Relaxed surfaces of NSrBaBr (R3m)

Miller indices refer to the conventional cell with roughly a = 4.0 Å, c = 22.6 Å. A slab's termination, or an adsorbate's site, needn't be the most stable one. Unless it was free, the lattice is the bulk crystal's, which may come from another functional.

A (10-14) slab (5 Ba, 5 Br, 5 N and 5 Sr atoms), relaxed in r2SCAN with the first 4 atoms held:
20
Lattice="4.0212 0 0 0 8.956 0 0 0 28.2426" pbc="T T F"
Sr 0 0.065 13.856
Br 2.011 6.507 14.022
N 2.011 1.824 14.147
Ba 0 3.667 14.387
Br 2.011 2.827 7.862
Sr 0 5.413 8.102
Ba 0 8.856 8.347
N 2.011 7.007 8.471
Sr 2.011 7.206 10.948
Br 0 4.656 11.099
N 0 0.025 11.168
Ba 2.011 1.831 11.333
Sr 2.011 1.871 16.869
Br 0 8.326 17.121
N 0 3.584 17.158
Ba 2.011 5.499 17.229
Sr 0 3.778 19.707
N 2.011 5.642 19.791
Br 2.011 1.304 20.25
Ba 0 7.256 20.329

A (11-20) slab (7 Ba, 7 Br, 7 N and 7 Sr atoms), relaxed in r2SCAN:
28
Lattice="6.9649 0 0 2.3216 7.6584 0 0 0 27.8635" pbc="T T F"
Br 4.823 4.302 7.504
Ba 1.906 1.147 7.683
Sr 7.181 6.344 8.1
N 6.877 0.048 8.409
N 3.408 0.022 9.673
Br 1.294 3.932 9.701
Ba 5.59 1.68 9.778
Sr 3.505 6.273 9.953
Ba 2.244 1.439 11.858
Br 4.728 4.136 11.945
N 0.041 0.001 12.037
Sr 7.057 6.393 11.962
N 3.548 0.008 13.932
Ba 5.827 1.518 13.932
Br 8.192 4.082 13.932
Sr 3.515 6.334 13.932
N 0.041 0.001 15.827
Br 4.728 4.136 15.918
Sr 7.057 6.393 15.901
Ba 2.244 1.439 16.006
Sr 3.505 6.273 17.91
Ba 5.59 1.68 18.085
N 3.408 0.022 18.191
Br 1.294 3.932 18.163
N 6.877 0.048 19.454
Sr 7.181 6.344 19.763
Ba 1.906 1.147 20.18
Br 4.823 4.302 20.359

A (10-17) slab (14 Ba, 14 Br, 14 N and 14 Sr atoms), relaxed in r2SCAN with the first 26 atoms held:
56
Lattice="8.0423 0 0 -2.0106 11.1659 0 0 0 32.5195" pbc="T T F"
Br 2.011 1.961 12.677
Br 6.032 1.961 12.677
Ba 2.011 10.487 13.786
Ba 6.032 10.487 13.786
N 0 8.646 14.046
N 4.021 8.646 14.046
Sr 2.011 6.874 14.234
Sr 6.032 6.874 14.234
Br 0 4.495 15.066
Br 4.021 4.495 15.066
Ba 2.011 1.855 16.174
Ba 6.032 1.855 16.174
N 0 0.014 16.435
N 4.021 0.014 16.435
Sr 0 9.408 16.623
Sr 4.021 9.408 16.623
Br 2.011 7.03 17.454
Br 6.032 7.03 17.454
Ba 0 4.39 18.563
Ba 4.021 4.39 18.563
N 2.011 2.549 18.823
N 6.032 2.549 18.823
Sr 0 0.776 19.011
Sr 4.021 0.776 19.011
Br 0 9.564 19.843
Br 4.021 9.564 19.843
Br -0.001 7.607 7.849
Ba 1.974 5.196 8.952
Ba 6.068 5.202 8.957
Sr 2.026 1.841 9.61
Sr 6.017 1.854 9.615
N 0.002 3.532 9.563
N 4.017 3.462 9.571
Br 2.033 10.573 10.188
Br 6.009 10.582 10.193
Ba 0 7.948 11.261
Ba 4.022 7.942 11.366
N 2.021 6.143 11.665
N 6.022 6.142 11.661
Sr 0.001 4.386 11.911
Sr 4.02 4.366 11.885
Ba 2.011 6.915 20.725
Ba 6.033 6.905 20.791
N -0.01 5.046 21.247
N 4.033 5.047 21.248
Sr 6.033 3.279 21.343
Sr 2.011 3.308 21.487
Br -0.024 0.971 22.365
Br 4.047 0.977 22.366
N 2.008 7.76 23.15
N 6.034 7.734 23.229
Ba -0.004 9.483 23.274
Ba 4.023 9.471 23.276
Sr 0.075 6.021 23.595
Sr 3.947 6.017 23.594
Br 2.009 3.905 24.761

A (10-11) slab (10 Ba, 10 Br, 10 N and 10 Sr atoms), relaxed in r2SCAN with the first 20 atoms held:
40
Lattice="8.0026 0 0 2.0206 7.7844 0 0 0 33.0155" pbc="T T F"
Sr 7.065 0.243 12.156
Sr 8.076 4.135 12.156
N 1.031 1.81 13.101
N 2.041 5.702 13.101
Ba 3.094 3.351 14.031
Ba 4.104 7.244 14.031
Br 5.262 0.711 14.786
Br 6.272 4.604 14.786
Sr 8.076 2.058 15.599
Sr 9.086 5.95 15.599
N 2.041 3.625 16.544
N 3.051 7.517 16.544
Ba 3.094 1.274 17.474
Ba 4.104 5.166 17.474
Br 6.272 2.526 18.229
Br 7.283 6.418 18.229
Sr 1.083 3.873 19.042
Sr 2.094 7.765 19.042
N 2.041 1.547 19.987
N 3.051 5.44 19.987
Br 5.568 4.789 7.634
Sr 7.192 2.378 8.847
Sr 8.14 6.103 8.865
N 7.813 0.052 9.786
N 8.887 3.922 9.826
Ba 3.109 5.438 10.338
Ba 2.03 1.537 10.526
Br 5.192 2.784 11.22
Br 6.215 6.715 11.236
Ba 4.172 3.038 20.82
Ba 5.21 6.988 20.838
Br 6.295 0.396 21.872
Br 7.335 4.373 21.859
Sr 2.24 5.664 22.402
Sr 1.129 1.766 22.57
N 3.31 3.301 23.245
N 4.325 7.189 23.225
Ba 3.979 1.108 24.4
Ba 5.003 4.877 24.36
Br 7.047 2.312 25.268
